Relaxed point defects in GaIn4Na5Mg10Te20 (I-4)

Each is one defect in a periodic cell, named by the atoms that it adds and removes. Nearby atoms may have rearranged, and its site needn't be the most stable one. Unless it was free, the lattice is the bulk crystal's, which may come from another functional.

In in place of one Te atom (Ga2In9Mg20Na10Te39, charge -1), relaxed in r2SCAN+rVV10:
80
Lattice="0 0 12.3506 15.0519 0 0 0 15.0519 0" pbc="T T T"
Na 4.535 1.367 0.015
In 3.034 6.1 0.002
Na 1.963 10.685 0.292
Na 10.049 13.411 0.397
Te 12.909 14.314 1.436
Te 1.994 0.643 1.512
Te 14.274 9.749 1.493
Te 6.819 2.48 1.626
Te 11.182 3.698 1.616
Te 0.84 5.334 1.558
Te 5.169 6.845 1.641
Te 9.982 8.158 1.648
Te 4.572 11.551 1.768
In 7.542 12.527 2.33
Mg 13.58 12.043 2.943
Mg 7.45 0.17 3.045
Mg 12.117 1.46 3.004
Mg 1.485 2.997 2.973
Mg 15.023 7.538 3.039
Mg 3.124 13.588 3.04
Mg 8.999 10.298 3.13
Mg 5.988 4.648 3.161
Mg 10.545 5.919 3.193
Mg 4.64 9.133 3.177
Te 11.298 11.413 4.421
Te 0.826 12.697 4.394
Te 9.888 0.652 4.471
Te 14.293 2.37 4.518
Te 3.714 3.688 4.496
Te 2.208 8.467 4.459
Te 12.871 6.618 4.598
Te 5.18 14.61 4.62
Te 8.209 5.412 4.683
Te 6.904 9.438 4.802
Na 6.023 12.073 6.035
Na 2.934 6.067 6.114
Na 12.03 9.061 6.127
In 1.442 10.588 6.114
In 10.547 13.526 6.098
Na 15.026 15 6.111
Na 9.096 2.974 6.19
In 13.598 4.468 6.234
In 4.371 1.607 6.268
Ga 7.494 7.392 6.275
Te 5.403 6.712 7.721
Te 9.626 8.098 7.654
Te 3.596 11.295 7.712
Te 8.412 12.828 7.739
Te 6.635 2.293 7.766
Te 14.376 9.882 7.816
Te 12.683 14.209 7.8
Te 2.219 0.844 7.872
Te 11.473 3.7 7.891
Te 0.662 5.224 7.906
Mg 4.481 9 9.076
Mg 9.03 10.425 9.104
Mg 7.453 0.027 9.171
Mg 10.531 5.982 9.216
Mg 2.901 13.549 9.247
Mg 6.008 4.506 9.314
Mg 0.028 7.6 9.278
Mg 12.009 1.364 9.377
Mg 1.457 3.005 9.43
Mg 13.485 12.047 9.4
Te 6.705 9.829 10.454
Te 5.251 14.155 10.548
Te 12.738 6.942 10.644
Te 8.327 5.184 10.727
Te 2.322 8.282 10.741
Te 9.656 0.755 10.808
Te 3.729 3.876 10.818
Te 11.172 11.225 10.796
Te 14.316 1.98 10.868
Te 0.682 12.9 10.89
In 6.842 12.238 11.975
In 9.009 3.014 12.339
Na 13.509 4.534 12.255
Na 7.544 7.657 12.312
In 12.03 9.053 12.329
Ga 15.017 14.974 12.347

In in place of one Te atom (Ga2In9Mg20Na10Te39, charge -3), relaxed in r2SCAN+rVV10:
80
Lattice="0 0 12.3506 15.0519 0 0 0 15.0519 0" pbc="T T T"
Na 13.468 4.691 0.038
In 3.101 6.057 0.017
Na 4.536 1.338 0.124
In 11.93 9.075 0.08
In 6.224 12.033 0.093
Ga 14.982 15.04 0.122
Na 10.239 13.64 0.218
Te 3.741 11.091 1.367
Te 1.991 0.613 1.608
Te 6.9 2.515 1.581
Te 11.141 3.741 1.648
Te 0.873 5.398 1.589
Te 12.906 14.339 1.579
Te 5.188 6.825 1.689
Te 9.869 8.21 1.744
Te 14.133 9.754 1.674
In 8.067 12.633 2.056
Mg 8.159 0.273 2.639
Mg 3.258 13.376 2.846
Mg 1.6 3.062 2.984
Mg 12.135 1.527 3.084
Mg 0.033 7.561 3.147
Mg 4.504 9.128 3.142
Mg 13.634 12.118 3.13
Mg 5.967 4.598 3.194
Mg 10.502 5.948 3.236
Mg 9.114 10.448 3.301
Te 5.878 13.943 3.64
Te 14.363 2.406 4.5
Te 3.837 3.449 4.473
Te 0.958 12.733 4.472
Te 12.862 6.637 4.611
Te 9.99 0.874 4.712
Te 8.19 5.424 4.735
Te 2.22 8.377 4.684
Te 6.832 9.538 4.725
Te 11.422 11.433 4.696
In 4.231 0.704 5.842
Na 2.987 5.779 6.1
Na 5.982 12.191 6.05
In 13.603 4.463 6.219
Ga 7.404 7.472 6.211
In 1.509 10.621 6.206
In 10.528 13.622 6.195
Na 0.03 15.045 6.175
Na 12.111 9.009 6.304
Na 8.879 3.042 6.498
Te 9.54 8.206 7.633
Te 6.358 2.076 7.665
Te 5.376 6.72 7.712
Te 3.613 11.386 7.839
Te 8.37 12.89 7.794
Te 11.47 3.785 7.89
Te 0.632 5.198 7.925
Te 14.436 9.947 7.938
Te 12.691 14.307 7.856
Te 2.095 0.91 8.04
Mg 5.944 4.342 9.15
Mg 4.534 9.027 9.089
Mg 7.345 0.078 9.242
Mg 10.486 6.078 9.168
Mg 8.943 10.5 9.162
Mg 15.043 7.554 9.255
Mg 12.061 1.489 9.406
Mg 13.416 12.13 9.427
Mg 2.828 13.698 9.359
Mg 1.371 2.993 9.562
Te 8.253 5.22 10.583
Te 2.351 8.109 10.615
Te 6.679 9.861 10.565
Te 9.659 0.906 10.694
Te 12.674 7.012 10.671
Te 5.215 14.097 10.698
Te 11.137 11.233 10.823
Te 3.74 3.824 10.851
Te 0.548 13.023 10.915
Te 14.226 2.098 11.085
Na 1.333 10.436 12.167
In 9.007 3.129 12.257
Na 7.508 7.606 12.301

In in place of one Te atom (Ga2In9Mg20Na10Te39, charge +2, atomic moments summing to 0.5 μB), relaxed in r2SCAN+rVV10:
80
Lattice="0 0 12.3506 15.0519 0 0 0 15.0519 0" pbc="T T T"
Na 4.473 1.493 0.005
Na 1.63 10.56 0.061
Na 10.184 13.409 0.65
Te 2.012 0.682 1.494
Te 6.851 2.544 1.519
Te 0.839 5.278 1.539
Te 12.999 14.356 1.452
Te 11.242 3.744 1.577
Te 5.115 6.805 1.596
Te 9.9 8.188 1.581
Te 14.22 9.696 1.597
Te 4.165 11.383 1.634
In 6.986 12.226 2.745
Mg 12.2 1.523 2.944
Mg 13.651 12.072 2.924
Mg 1.463 2.986 3.001
Mg 2.953 13.567 2.956
Mg 5.999 4.674 3.116
Mg 10.59 5.959 3.106
Mg 15.034 7.452 3.073
Mg 4.422 8.992 3.122
Mg 7.356 0.778 3.498
Mg 9.331 9.645 3.796
Te 9.922 0.571 4.337
Te 11.186 11.58 4.255
Te 3.799 3.559 4.46
Te 0.816 12.677 4.492
Te 5.232 14.384 4.479
Te 14.287 2.39 4.555
Te 8.21 5.531 4.611
Te 12.833 6.656 4.613
Te 2.153 8.381 4.595
Te 6.734 9.584 4.704
Na 9.278 3.052 6.007
Na 12.239 9.268 5.996
Na 3.012 5.936 6.142
Na 0.025 15.047 6.13
In 4.492 1.526 6.233
In 13.571 4.499 6.239
Ga 7.504 7.47 6.231
In 1.434 10.557 6.199
In 10.544 13.558 6.157
Na 5.983 12.068 6.332
Te 9.68 8.287 7.456
Te 6.813 2.22 7.604
Te 5.475 6.803 7.703
Te 2.374 0.768 7.833
Te 3.577 11.262 7.83
Te 8.431 12.851 7.778
Te 12.696 14.262 7.766
Te 11.46 3.74 7.903
Te 0.657 5.23 7.866
Te 14.375 9.929 7.913
Mg 10.519 6.091 9.08
Mg 9.128 10.496 9.143
Mg 7.609 0.067 9.218
Mg 6.089 4.464 9.153
Mg 4.502 9.002 9.177
Mg 1.509 2.993 9.316
Mg 15.041 7.568 9.259
Mg 2.95 13.526 9.327
Mg 12.025 1.4 9.381
Mg 13.459 12.127 9.42
Te 6.814 9.813 10.545
Te 8.364 5.149 10.602
Te 12.662 7.003 10.616
Te 5.345 14.25 10.619
Te 3.797 3.881 10.656
Te 2.315 8.187 10.697
Te 14.382 2.001 10.785
Te 9.754 0.685 10.91
Te 11.172 11.328 10.883
Te 0.677 12.969 10.862
Na 13.536 4.567 12.137
In 6.317 12.086 12.073
In 9.123 3.04 12.27
In 3.007 6.006 12.292
Na 7.497 7.471 12.29
In 12.036 9.102 12.332
Ga 15.047 15.037 12.311

In in place of one Mg atom (Ga2In9Mg19Na10Te40, charge -1), relaxed in r2SCAN+rVV10:
80
Lattice="0 0 12.3506 15.0519 0 0 0 15.0519 0" pbc="T T T"
In 8.934 3.095 0.047
Na 7.447 7.502 0.045
In 5.97 12.044 0.008
Na 10.474 13.652 0.056
Na 4.577 1.648 0.263
Te 1.98 0.631 1.459
Te 0.83 5.287 1.481
Te 12.992 14.358 1.527
Te 11.197 3.804 1.553
Te 9.921 8.308 1.579
Te 14.216 9.71 1.595
Te 5.111 6.635 1.684
Te 3.859 11.264 1.65
Te 8.111 12.735 1.663
Te 6.929 2.542 1.88
Mg 1.164 2.879 2.925
Mg 7.427 0.056 3.021
Mg 11.947 1.517 2.958
Mg 0.191 7.508 3.033
Mg 13.555 12.036 3.01
Mg 2.933 13.536 2.998
Mg 10.794 6.133 3.092
Mg 4.595 8.961 3.078
Mg 9.07 10.509 3.082
In 6.161 4.816 4.015
Te 3.363 3.426 4.423
Te 9.782 0.585 4.453
Te 11.287 11.395 4.533
Te 0.763 12.67 4.524
Te 5.142 14.377 4.474
Te 14.06 2.299 4.556
Te 13.089 6.712 4.569
Te 2.32 8.383 4.606
Te 6.938 9.492 4.576
Te 9.052 5.66 5.133
Na 6 11.958 6.03
In 4.292 1.456 6.085
Na 3.062 5.872 6.131
In 10.502 13.543 6.147
Na 9.105 2.891 6.236
In 13.559 4.498 6.201
Ga 7.759 7.605 6.232
Na 11.995 8.976 6.197
In 1.517 10.547 6.176
Na 15.001 15.03 6.169
Te 6.528 2.225 7.626
Te 5.579 6.843 7.553
Te 0.674 5.132 7.849
Te 14.412 9.84 7.803
Te 3.662 11.282 7.819
Te 8.298 12.91 7.76
Te 12.619 14.264 7.819
Te 2.294 0.673 7.864
Te 11.474 3.779 7.92
Te 9.588 8.452 7.904
Mg 6.029 4.544 9.116
Mg 10.443 6.087 9.148
Mg 4.606 8.979 9.115
Mg 7.403 0.086 9.22
Mg 0.027 7.498 9.199
Mg 1.513 2.904 9.333
Mg 13.538 12.061 9.274
Mg 12.023 1.468 9.367
Mg 8.989 10.725 9.352
Mg 2.998 13.517 9.384
Te 12.71 6.949 10.59
Te 2.379 8.103 10.573
Te 9.622 0.934 10.724
Te 3.799 3.827 10.658
Te 8.262 5.191 10.658
Te 6.71 9.914 10.731
Te 14.363 1.964 10.819
Te 11.326 11.275 10.781
Te 0.654 12.922 10.826
Te 5.264 14.282 10.84
Na 13.518 4.532 12.142
In 3.071 5.981 12.29
In 12.055 9.045 12.299
Na 1.549 10.425 12.262
Ga 15.021 14.968 12.317

Mg in place of one Na atom (Ga4In16Mg41Na19Te80, charge +1), relaxed in r2SCAN+rVV10:
160
Lattice="0 15.0519 -12.3506 15.0519 0 -12.3506 -15.0519 0 -12.3506" pbc="T T T"
Te 0.743 12.815 -32.435
In -4.457 13.561 -30.953
In 1.49 10.595 -30.799
Te -6.581 12.869 -29.287
Te -2.238 14.309 -29.318
Te -0.646 9.87 -29.179
Te 3.65 11.308 -29.206
Mg -6.037 10.516 -27.858
Mg 0 7.51 -27.779
Mg 4.552 9.012 -27.842
Mg 7.515 15.046 -27.797
Mg -1.481 12.084 -27.705
Mg 2.97 13.559 -27.706
Te -2.351 6.909 -26.391
Te 2.331 8.142 -26.369
Te 6.737 9.901 -26.351
Te -3.759 11.186 -26.364
Te -9.721 14.186 -26.309
Te 5.295 14.209 -26.307
Te 0.68 13.017 -26.196
Na -1.533 4.529 -24.763
In 3.027 6.005 -24.706
In -3.029 9.035 -24.718
Na 1.524 10.518 -24.73
In -9.035 12.024 -24.684
In 6.005 12.025 -24.697
Na 10.519 13.527 -24.672
Na -4.53 13.52 -24.64
Te 2.036 0.68 -23.208
Te -2.041 14.364 -23.179
Te 13.018 14.372 -23.207
Te 0.843 5.294 -23.096
Te 5.151 6.737 -23.052
Te -5.149 8.307 -23.054
Te 9.901 8.315 -23.051
Te -0.865 9.72 -23.095
Te -3.866 3.757 -23.037
Te -11.185 11.295 -23.038
Te 3.882 11.288 -23.047
Te -6.909 12.701 -23.011
Te 8.142 12.72 -23.034
Mg -2.968 1.479 -21.696
Mg 1.492 2.969 -21.697
Mg -1.482 12.052 -21.672
Mg 13.561 12.082 -21.696
Mg -12.083 13.573 -21.696
Mg 2.97 13.55 -21.674
Mg 6.04 4.552 -21.561
Mg 0.006 7.514 -21.606
Mg 9.012 10.499 -21.561
Mg -4.535 6.035 -21.544
Mg -10.516 9.017 -21.545
Mg 4.531 9.009 -21.545
Mg -6.016 10.49 -21.541
Te -5.182 0.645 -20.223
Te 3.743 3.65 -20.197
Te -3.754 11.4 -20.171
Te 11.309 11.402 -20.197
Te 0.783 12.686 -20.173
Te -9.87 14.407 -20.222
Te 5.186 14.429 -20.203
Te -0.743 2.237 -20.085
Te -2.182 6.58 -20.115
Te 2.205 8.386 -20.118
Te -12.869 8.472 -20.115
Te -6.848 5.495 -20.045
Te 8.208 5.485 -20.039
Te -8.204 9.558 -20.045
Te 6.843 9.566 -20.039
In 4.457 1.491 -18.602
Na -6.01 3.014 -18.575
Na 9.019 2.988 -18.558
Na -9.043 12.038 -18.574
Na 6.032 12.064 -18.559
Mg -0.001 0 -18.526
Na -12.064 6.033 -18.494
Na 3.014 6.009 -18.478
Ga -7.526 7.526 -18.522
Ga 7.526 7.526 -18.53
Na -2.988 9.019 -18.495
Na 12.038 9.043 -18.478
In 1.508 10.564 -18.514
In -4.488 13.544 -18.539
In -1.489 4.456 -18.449
Te 2.237 0.742 -16.967
Te -9.567 6.844 -17.014
Te 5.495 6.848 -17.007
Te -5.485 8.209 -17.013
Te 9.557 8.204 -17.007
Te -8.386 2.206 -16.935
Te 6.58 2.183 -16.936
Te -3.651 3.743 -16.857
Te 11.4 3.753 -16.881
Te -14.429 5.187 -16.85
Te -0.623 9.864 -16.85
Te 3.651 11.298 -16.881
Te -6.666 12.847 -16.934
Te -2.365 14.268 -16.879
Te 0.646 5.181 -16.829
Mg -9.009 4.531 -15.508
Mg 6.036 4.536 -15.507
Mg -4.552 6.04 -15.491
Mg 10.49 6.016 -15.511
Mg 4.562 9.036 -15.511
Mg -6.043 10.521 -15.508
Mg -7.515 0.006 -15.448
Mg -2.971 1.492 -15.356
Mg 12.053 1.48 -15.38
Mg -13.551 2.97 -15.379
Mg 1.479 2.967 -15.355
Mg 0 7.54 -15.428
Mg -1.502 12.08 -15.379
Mg 2.998 13.57 -15.38
Te -5.296 0.844 -13.957
Te 9.721 0.865 -13.957
Te -11.289 3.882 -14.006
Te 3.757 3.866 -14.014
Te 8.307 5.149 -13.996
Te -6.737 5.151 -14.001
Te -2.331 6.91 -14.018
Te 2.35 8.143 -14.04
Te 6.744 9.902 -13.996
Te -3.764 11.17 -14.006
Te 14.365 2.04 -13.874
Te 0.686 13.01 -13.874
Te -0.681 2.034 -13.845
Na -1.524 4.533 -12.38
In 3.028 6.016 -12.367
Na -7.526 7.526 -12.351
Na 7.526 7.526 -12.35
In -3.027 9.047 -12.355
Na 1.533 10.523 -12.412
Ga -0.001 -0.001 -12.321
Na -10.517 1.524 -12.325
Na 4.528 1.533 -12.289
In -6.005 3.028 -12.347
In 9.035 3.028 -12.333
Te 2.04 0.686 -10.828
Te -8.142 2.331 -10.683
Te 6.909 2.351 -10.661
Te -3.882 3.763 -10.696
Te 0.865 5.331 -10.744
Te 5.149 6.745 -10.705
Te -0.843 9.757 -10.745
Mg -7.511 0 -9.272
Mg 7.51 0 -9.273
Mg -2.971 1.5 -9.323
Mg 1.481 2.998 -9.321
Mg -0.006 7.537 -9.254
Mg 6.016 4.562 -9.19
Mg -4.531 6.042 -9.194
Te -5.187 0.623 -7.852
Te -0.784 2.365 -7.823
Te 3.753 3.651 -7.82
Te -2.206 6.666 -7.767
Na 0 0 -6.176
In 4.487 1.508 -6.188
In -1.508 4.487 -6.163
Te 2.365 0.784 -4.529
Ga 0 -0.001 -0.031

In in place of one Mg atom (Ga4In17Mg39Na20Te80, charge +1), relaxed in r2SCAN+rVV10:
160
Lattice="0 15.0519 -12.3506 15.0519 0 -12.3506 -15.0519 0 -12.3506" pbc="T T T"
Te 0.784 12.686 -32.526
In 1.502 10.562 -30.862
In -4.491 13.55 -30.886
Na -0.015 15.05 -30.884
Te -6.671 12.849 -29.291
Te -0.622 9.865 -29.188
Te 3.644 11.294 -29.228
Te -2.367 14.266 -29.222
Mg 4.555 9.025 -27.86
Mg -6.04 10.536 -27.86
Mg 0.001 7.523 -27.788
Mg -1.502 12.079 -27.72
Mg 2.988 13.551 -27.72
Mg 7.525 15.032 -27.75
Te -2.357 6.9 -26.387
Te 2.339 8.153 -26.386
Te 6.742 9.885 -26.352
Te -3.769 11.163 -26.356
Te -9.731 14.197 -26.293
Te 5.311 14.188 -26.294
Te 0.682 13.014 -26.218
Na -1.534 4.528 -24.753
In 3.031 6.025 -24.724
Na -7.525 7.579 -24.664
In -3.026 9.036 -24.715
Na 1.532 10.528 -24.75
In -9.027 12.036 -24.684
In 6.025 11.996 -24.684
Na -4.524 13.523 -24.658
Ga -0.002 15.044 -24.704
Na 10.528 13.503 -24.649
Te 2.037 0.685 -23.192
Te -2.037 14.369 -23.192
Te 13.015 14.373 -23.193
Te -3.898 3.778 -23.053
Te 0.854 5.33 -23.119
Te 5.155 6.74 -23.057
Te 9.893 8.307 -23.056
Te -0.855 9.734 -23.112
Te -5.145 8.311 -23.049
Te -11.158 11.29 -23.043
Te 3.885 11.283 -23.045
Te -6.899 12.711 -23.015
Te 8.146 12.7 -23.013
Mg -2.979 1.496 -21.685
Mg 1.461 2.996 -21.706
Mg -1.48 12.059 -21.685
Mg 13.571 12.06 -21.687
Mg 2.965 13.547 -21.681
Mg -12.087 13.556 -21.684
Mg 6.022 4.552 -21.572
Mg -0.001 7.53 -21.618
Mg 4.524 9 -21.556
Mg 7.522 15.031 -21.594
Mg -4.538 6.05 -21.531
Mg -10.514 9.024 -21.524
Mg -6.017 10.5 -21.538
Mg 9.036 10.487 -21.541
Te -5.191 0.625 -20.208
Te -0.792 2.37 -20.181
Te 3.747 3.652 -20.201
Te -3.751 11.413 -20.176
Te 11.297 11.413 -20.178
Te 0.781 12.687 -20.173
Te -9.855 14.431 -20.205
Te 5.176 14.42 -20.204
Te 8.214 5.47 -20.062
Te -2.204 6.668 -20.12
Te -12.842 8.385 -20.112
Te 2.207 8.391 -20.115
Te -6.847 5.493 -20.035
Te 6.831 9.549 -20.033
Te -8.197 9.566 -20.034
In 4.427 1.502 -18.593
Na -6.004 3.002 -18.572
Na 9.121 3.013 -18.612
Ga 7.585 7.515 -18.571
Na -9.053 12.048 -18.57
Na 5.995 12.045 -18.57
In -1.524 4.489 -18.519
Na -12.041 5.997 -18.479
Na 2.947 5.984 -18.512
Ga -7.524 7.529 -18.517
Na -3.002 9.055 -18.478
Na 12.063 9.054 -18.485
In 1.493 10.565 -18.512
In -4.483 13.547 -18.537
Te 5.478 6.843 -17.06
Te 6.675 2.211 -16.991
Te -9.559 6.844 -17.01
Te -5.486 8.21 -17.01
Te 9.559 8.203 -17.007
Te 2.371 0.78 -16.876
Te -8.388 2.205 -16.936
Te 11.424 3.748 -16.867
Te -3.647 3.753 -16.872
Te 3.639 11.283 -16.871
Te -6.671 12.868 -16.936
Te -2.366 14.268 -16.875
Te -14.416 5.186 -16.841
Te 0.616 5.191 -16.837
Te -0.626 9.868 -16.841
Mg -9.006 4.531 -15.509
In 6.046 4.535 -15.509
Mg -4.56 6.022 -15.508
Mg 10.524 6.023 -15.549
Mg 4.549 9.054 -15.466
Mg -6.049 10.522 -15.511
Mg -7.526 0.003 -15.44
Mg -2.993 1.481 -15.368
Mg 12.077 1.474 -15.365
Mg -13.544 2.969 -15.368
Mg 1.476 2.964 -15.41
Mg -0.022 7.531 -15.438
Mg -1.503 12.082 -15.367
Mg 2.995 13.571 -15.367
Te -11.282 3.889 -14.006
Te 3.77 3.885 -13.957
Te -6.741 5.154 -14.001
Te 8.316 5.165 -13.955
Te -2.346 6.896 -14.03
Te 2.335 8.147 -14.037
Te 6.748 9.893 -14.003
Te -3.769 11.16 -14.012
Te -5.319 0.857 -13.944
Te 9.732 0.86 -13.944
Te -0.668 2.037 -13.864
Te 14.373 2.041 -13.86
Te 0.681 13.019 -13.87
Na -1.529 4.52 -12.405
Na -7.525 7.517 -12.353
In -3.033 9.027 -12.367
Na 1.53 10.545 -12.392
Na -10.528 1.535 -12.307
Na 4.531 1.479 -12.265
In -6.021 3.032 -12.347
In 9.022 2.967 -12.284
In 3.036 6.092 -12.311
Te 2.029 0.684 -10.838
Te 0.868 5.309 -10.769
Te -0.858 9.73 -10.762
Te -8.146 2.339 -10.673
Te -3.882 3.759 -10.703
Te 5.178 6.749 -10.686
Te 6.882 2.335 -10.643
Mg -7.519 0.004 -9.275
Mg -2.967 1.498 -9.336
Mg 1.486 2.986 -9.326
Mg 0.011 7.53 -9.265
Mg 6.019 4.558 -9.166
Mg -4.512 6.042 -9.214
Te -5.186 0.614 -7.862
Te -0.781 2.364 -7.828
Te 3.754 3.633 -7.825
Te -2.196 6.662 -7.772
Na 0.001 0 -6.174
In 4.49 1.497 -6.18
In -1.478 4.493 -6.168
Te 2.364 0.78 -4.525
Ga 0.001 0.001 -0.004

Mg in place of one Ga atom (Ga3In16Mg41Na20Te80, charge -1), relaxed in r2SCAN+rVV10:
160
Lattice="0 15.0519 -12.3506 15.0519 0 -12.3506 -15.0519 0 -12.3506" pbc="T T T"
Te 0.781 12.688 -32.535
In 1.493 10.582 -30.871
In -4.518 13.546 -30.874
Te -6.683 12.845 -29.255
Te -0.621 9.876 -29.183
Te 3.631 11.291 -29.213
Te -2.375 14.27 -29.227
Mg 4.548 9.027 -27.854
Mg 0 7.531 -27.793
Mg -6.062 10.519 -27.838
Mg 7.549 15.049 -27.776
Mg -1.508 12.087 -27.719
Mg 2.998 13.573 -27.72
Te -2.338 6.897 -26.379
Te 2.338 8.145 -26.378
Te 6.741 9.897 -26.359
Te -3.772 11.167 -26.349
Te -9.758 14.182 -26.315
Te 5.326 14.191 -26.294
Te 0.682 13.018 -26.215
Na -1.529 4.503 -24.74
In 3.02 6 -24.718
Na -7.527 7.528 -24.688
In -3.036 9.024 -24.714
Na 1.527 10.525 -24.748
In -9.053 12.032 -24.684
In 6.028 12.018 -24.688
Na -4.528 13.526 -24.653
Na 10.552 13.524 -24.66
Te -2.035 14.37 -23.187
Te 2.13 0.713 -23.098
Te 0.87 5.295 -23.088
Te 5.16 6.731 -23.073
Te 9.892 8.323 -23.072
Te -0.862 9.726 -23.108
Te 3.886 11.282 -23.052
Te 12.925 14.341 -23.095
Te -3.886 3.743 -23.014
Te -5.156 8.309 -23.043
Te -11.167 11.31 -23.014
Te -6.908 12.714 -23.024
Te 8.156 12.716 -23.023
Mg -1.481 12.054 -21.682
Mg 2.965 13.545 -21.682
Mg -3.005 1.438 -21.643
Mg 1.549 2.963 -21.649
Mg -0.004 7.503 -21.625
Mg 4.533 8.992 -21.563
Mg 13.503 12.089 -21.647
Mg -12.048 13.615 -21.644
Mg 6.024 4.556 -21.545
Mg -4.531 6.028 -21.547
Mg -10.522 9.025 -21.548
Mg -6.026 10.504 -21.549
Mg 9.027 10.497 -21.545
Te -0.782 2.366 -20.184
Te -3.762 11.421 -20.189
Te 0.782 12.678 -20.175
Te 5.175 14.433 -20.218
Te -5.245 0.643 -20.14
Te 3.793 3.68 -20.112
Te 8.212 5.502 -20.055
Te -2.207 6.651 -20.121
Te -12.846 8.403 -20.121
Te 2.207 8.37 -20.147
Te 6.839 9.552 -20.054
Te 11.257 11.373 -20.111
Te -9.808 14.41 -20.141
Te -6.85 5.492 -20.042
Te -8.203 9.561 -20.043
Na 9.026 2.997 -18.603
Na 6.023 12.057 -18.602
Na 0.001 0.002 -18.533
In 4.518 1.508 -18.524
Na -6.011 3.031 -18.535
In -1.493 4.471 -18.52
Na -12.023 6.012 -18.517
Ga -7.526 7.527 -18.526
Ga 7.526 7.527 -18.525
Na -3.03 9.042 -18.518
In 1.506 10.534 -18.528
Na -9.042 12.023 -18.535
In -4.472 13.56 -18.532
Na 2.996 6.025 -18.448
Na 12.055 9.028 -18.448
Te -9.561 6.849 -17.01
Te 5.501 6.839 -16.996
Te -5.492 8.203 -17.01
Te 9.55 8.213 -16.996
Te 2.375 0.785 -16.876
Te -8.401 2.208 -16.931
Te 6.682 2.208 -16.905
Te -3.632 3.761 -16.863
Te 11.371 3.794 -16.939
Te -14.409 5.245 -16.911
Te -0.644 9.807 -16.911
Te 3.679 11.258 -16.94
Te -6.652 12.845 -16.931
Te -2.367 14.271 -16.867
Te 0.62 5.177 -16.832
Mg -9.025 4.531 -15.504
Mg 6.06 4.533 -15.487
Mg -4.549 6.026 -15.503
Mg 10.496 6.025 -15.505
Mg 4.554 9.027 -15.506
Mg -6.029 10.521 -15.504
Mg -7.55 0.004 -15.427
Mg -2.999 1.48 -15.369
Mg 12.087 1.549 -15.403
Mg -13.615 3.005 -15.407
Mg 1.506 2.966 -15.368
Mg -0.001 7.522 -15.441
Mg -1.44 12.047 -15.409
Mg 2.963 13.503 -15.405
Te 9.757 0.87 -13.962
Te 14.339 2.129 -13.956
Te -11.31 3.886 -14.037
Te 3.769 3.888 -13.998
Te -6.743 5.156 -14.009
Te 8.322 5.161 -13.978
Te -2.34 6.907 -14.026
Te 2.336 8.158 -14.027
Te 6.728 9.893 -13.979
Te -3.744 11.167 -14.038
Te 0.71 12.926 -13.958
Te -5.326 0.861 -13.943
Te -0.683 2.035 -13.865
Ga 0 0.001 -12.35
Na -1.527 4.527 -12.399
In 3.034 6.03 -12.362
Na -7.525 7.527 -12.363
In -3.021 9.053 -12.367
Na 1.527 10.555 -12.391
Na -10.548 1.529 -12.314
Na 4.527 1.528 -12.303
In -6.028 3.036 -12.338
In 9.052 3.021 -12.333
Te 2.034 0.684 -10.835
Te 0.86 5.327 -10.756
Te -8.156 2.338 -10.673
Te 6.906 2.339 -10.673
Te -3.885 3.772 -10.703
Te 5.155 6.743 -10.691
Te -0.87 9.758 -10.738
Mg -7.522 0 -9.259
Mg 7.521 0.001 -9.259
Mg -2.966 1.508 -9.332
Mg 1.478 2.999 -9.33
Mg 0.002 7.55 -9.274
Mg 6.024 4.549 -9.197
Mg -4.533 6.061 -9.213
Te -5.177 0.622 -7.869
Te -0.785 2.374 -7.822
Te 3.76 3.633 -7.838
Te -2.208 6.683 -7.796
Na 0 0.001 -6.165
In 4.471 1.495 -6.18
In -1.508 4.519 -6.176
Te 2.366 0.783 -4.516
Mg 0 0.001 0
